Relaxed crystal structures

CoMnN2 (Pna21), relaxed in r2SCAN:
{"group": "Pna2_1", "cell": {"a": 5.338, "b": 6.138, "c": 5.09}, "sites": [["Mn", "4a", 0.0811, 0.6245, 0], ["Co", "4a", 0.0917, 0.1207, 0.0032], ["N", "4a", 0.0891, 0.1292, 0.3879], ["N", "4a", 0.0714, 0.6233, 0.3663]]}

MgMnN2 (I41/amd), relaxed in r2SCAN:
{"group": "I4_1/amd", "origin": 1, "cell": {"a": 4.173, "c": 8.433}, "sites": [["Mn", "4a", 0, 0, 0], ["Mg", "4b", 0, 0, 0.5], ["N", "8e", 0, 0, 0.2329]]}

MgMn2N3 (P3112), relaxed in r2SCAN:
{"group": "P3_112", "cell": {"a": 5.127, "c": 7.211}, "sites": [["Mg", "3a", 0.1083, -0.1083, "1/3"], ["Mn", "3a", 0.4379, -0.4379, "1/3"], ["Mn", "3a", 0.7743, -0.7743, "1/3"], ["N", "3b", 0.1231, -0.1231, "5/6"], ["N", "3b", 0.439, -0.439, "5/6"], ["N", "3b", 0.7635, -0.7635, "5/6"]]}

CaMn2N3 (P3112), relaxed in r2SCAN:
{"group": "P3_112", "cell": {"a": 5.417, "c": 7.5}, "sites": [["Ca", "3a", 0.1013, -0.1013, "1/3"], ["Mn", "3a", 0.4309, -0.4309, "1/3"], ["Mn", "3a", 0.7698, -0.7698, "1/3"], ["N", "3b", 0.1423, -0.1423, "5/6"], ["N", "3b", 0.4346, -0.4346, "5/6"], ["N", "3b", 0.7493, -0.7493, "5/6"]]}

NaMn2N3 (C2), relaxed in r2SCAN:
{"group": "C2", "cell": {"a": 5.156, "b": 9.247, "c": 7.161, "beta": 90.01}, "sites": [["Na", "2a", 0, 0, 0], ["Na", "4c", 0.1433, 0.8614, 0.6677], ["Mn", "2a", 0, 0.3078, 0], ["Mn", "2a", 0, 0.6849, 0], ["Mn", "4c", 0.1541, 0.5177, 0.6641], ["Mn", "4c", 0.161, 0.1882, 0.6691], ["N", "2b", 0, 0.0528, 0.5], ["N", "2b", 0, 0.3752, 0.5], ["N", "2b", 0, 0.6586, 0.5], ["N", "4c", 0.138, 0.5503, 0.1767], ["N", "4c", 0.1684, 0.1861, 0.1629], ["N", "4c", 0.2199, 0.8403, 0.1678]]}

MnCo2N (C2), relaxed in r2SCAN:
{"group": "C2", "cell": {"a": 4.717, "b": 7.955, "c": 4.335, "beta": 91.62}, "sites": [["Mn", "4c", 0.8225, 0.165, 0.7491], ["Co", "4c", 0.3386, -0.0047, 0.7469], ["Co", "4c", 0.3449, 0.3388, 0.7411], ["N", "2a", 0, 0.6641, 0], ["N", "2b", 0, 0.3336, 0.5]]}

Ca3Mn4N7 (P1), relaxed in r2SCAN:
{"group": "P1", "cell": {"a": 5.402, "b": 5.445, "c": 5.524, "alpha": 99.41, "beta": 98.21, "gamma": 99.12}, "sites": [["Ca", "1a", 0, 0, 0], ["Ca", "1a", 0.16, 0.5738, 0.27], ["Ca", "1a", 0.7299, 0.8483, 0.4322], ["Mn", "1a", 0.3167, 0.162, 0.5638], ["Mn", "1a", 0.4389, 0.6797, 0.8247], ["Mn", "1a", 0.5586, 0.2661, 0.1042], ["Mn", "1a", 0.897, 0.4295, 0.7079], ["N", "1a", 0.1077, 0.7392, 0.6714], ["N", "1a", 0.2358, 0.3638, 0.885], ["N", "1a", 0.3837, 0.9875, 0.2434], ["N", "1a", 0.5317, 0.4677, 0.534], ["N", "1a", 0.5971, 0.0488, 0.7944], ["N", "1a", 0.7507, 0.5851, 0.0253], ["N", "1a", 0.9827, 0.2264, 0.4214]]}

SrMnN2 (P21), relaxed in r2SCAN:
{"group": "P2_1", "cell": {"a": 5.64, "b": 7.029, "c": 5.667, "beta": 90.35}, "sites": [["Sr", "2a", 0.2222, 0, 0.2219], ["Sr", "2a", 0.2767, 0.7638, 0.7287], ["Mn", "2a", 0.2309, 0.4989, 0.2639], ["Mn", "2a", 0.2691, 0.2525, 0.7597], ["N", "2a", 0.0535, 0.1079, 0.6127], ["N", "2a", 0.1082, 0.3386, 0.016], ["N", "2a", 0.3844, 0.4226, 0.5575], ["N", "2a", 0.4924, 0.6194, 0.1135]]}
